Relaxed structures: I4/mmm SnF4(001) on P4mm BaTiO3(100)

1 cell of SnF4(001) on 1 of BaTiO3(100), with [010] along [010]; the film is strained by −0.7% and −2.2% in the plane and +0.4% along its normal. The learned potential PET-MAD placed the film on the substrate, for up to three pairs of terminations. DFT then relaxed up to 6 Å on each side of the interface, with the rest of the substrate held and the rest of the film rigid, and the same atoms of each slab alone.

The interface (5 Ba, 20 F, 15 O, 5 Sn and 5 Ti atoms), relaxed in r2SCAN+rVV10:
50
Lattice="3.9762 0 0 0 4.0379 0 0 0 53.76" pbc="T T F"
O 0.096 1.929 6.973
O 2.035 3.887 6.995
Ti 1.912 2.096 7.106
Ba 3.957 0.009 8.906
O 2.011 1.966 8.986
O 0.048 1.962 10.973
Ti 1.919 2.101 10.991
O 2.007 3.935 10.976
Ba 0 0.013 12.959
O 1.988 1.974 12.959
O 0 1.974 14.947
Ti 1.988 2.087 14.947
O 1.988 3.953 14.947
Ba 0 0.013 16.935
O 1.988 1.974 16.935
O 0 1.974 18.923
Ti 1.988 2.087 18.923
O 1.988 3.953 18.923
Ba 3.976 0.006 20.914
O 1.988 1.974 20.864
O 3.976 1.985 22.913
O 1.987 3.976 22.927
Ti 1.986 2.068 22.98
O 1.987 1.979 24.826
Ba 3.975 0.014 24.874
F 3.958 0.092 27.638
F 1.969 0.097 29.418
F 3.957 2.113 29.428
Sn 3.958 0.094 29.564
F 1.97 2.119 31.425
F 3.957 0.097 31.461
F 1.968 0.1 33.335
Sn 1.969 2.119 33.335
F 3.957 2.12 33.336
F 1.968 2.119 35.24
F 3.957 0.1 35.251
F 1.969 0.101 37.156
Sn 3.957 0.1 37.155
F 3.956 2.119 37.155
F 3.956 0.1 39.06
F 1.969 2.119 39.071
F 1.968 0.1 40.975
Sn 1.969 2.119 40.975
F 3.957 2.12 40.976
F 1.969 2.12 42.871
F 3.954 0.102 42.998
F 1.965 0.099 44.904
Sn 3.954 0.096 44.892
F 3.96 2.116 44.91
F 3.946 0.099 46.771

The strained slab of I4/mmm SnF4(001) alone (20 F and 5 Sn atoms), relaxed in r2SCAN+rVV10:
25
Lattice="3.9762 0 0 0 4.0379 0 0 0 33.6" pbc="T T F"
F 3.954 0.105 7.231
F 1.966 0.106 9.089
Sn 3.954 0.105 9.105
F 3.955 2.124 9.078
F 3.955 0.107 10.998
F 1.968 2.126 11.086
F 1.969 0.107 12.979
Sn 1.97 2.126 12.979
F 3.958 2.127 12.98
F 3.958 0.107 14.895
F 1.969 2.126 14.884
F 1.97 0.108 16.8
Sn 3.958 0.107 16.799
F 3.957 2.126 16.799
F 3.957 0.107 18.704
F 1.97 2.126 18.715
F 1.969 0.107 20.619
Sn 1.97 2.126 20.619
F 3.958 2.127 20.62
F 1.969 2.127 22.515
F 3.954 0.109 22.642
F 1.966 0.106 24.549
Sn 3.955 0.103 24.536
F 3.96 2.124 24.555
F 3.947 0.106 26.415

The interface (5 Ba, 20 F, 15 O, 5 Sn and 5 Ti atoms), relaxed in r2SCAN+rVV10:
50
Lattice="3.9762 0 0 0 4.0379 0 0 0 53.76" pbc="T T F"
Ba 0.01 0.02 7.404
O 1.981 1.968 7.359
O 3.968 1.98 9.269
Ti 2.004 2.074 9.252
O 1.986 3.969 9.262
Ba 0.004 0.014 11.309
O 1.986 1.972 11.299
O 0 1.974 13.269
Ti 1.988 2.087 13.269
O 1.988 3.953 13.269
Ba 0 0.013 15.258
O 1.988 1.974 15.258
O 0 1.974 17.246
Ti 1.988 2.087 17.246
O 1.988 3.953 17.246
Ba 0 0.013 19.234
O 1.988 1.974 19.234
O 0.04 1.972 21.217
Ti 1.929 2.101 21.208
O 2.001 3.943 21.216
O 2.013 1.968 23.21
Ba 3.957 0.014 23.265
Ti 1.911 2.106 25.111
O 0.08 1.952 25.182
O 2.018 3.904 25.176
F 2.099 1.861 27.276
F 0.108 1.87 29.074
F 2.098 3.888 29.083
Sn 2.096 1.868 29.186
F 2.1 1.869 31.079
F 0.117 3.893 31.059
F 0.118 1.873 32.966
Sn 0.119 3.893 32.967
F 2.107 3.893 32.967
F 2.107 1.873 34.882
F 0.118 3.892 34.871
F 0.119 1.874 36.787
Sn 2.107 1.873 36.786
F 2.106 3.892 36.786
F 2.106 1.873 38.691
F 0.119 3.892 38.702
F 0.118 1.873 40.606
Sn 0.119 3.893 40.606
F 2.107 3.893 40.607
F 0.119 3.893 42.502
F 2.103 1.875 42.629
F 0.115 1.873 44.536
Sn 2.104 1.869 44.523
F 2.11 3.89 44.541
F 2.096 1.872 46.402
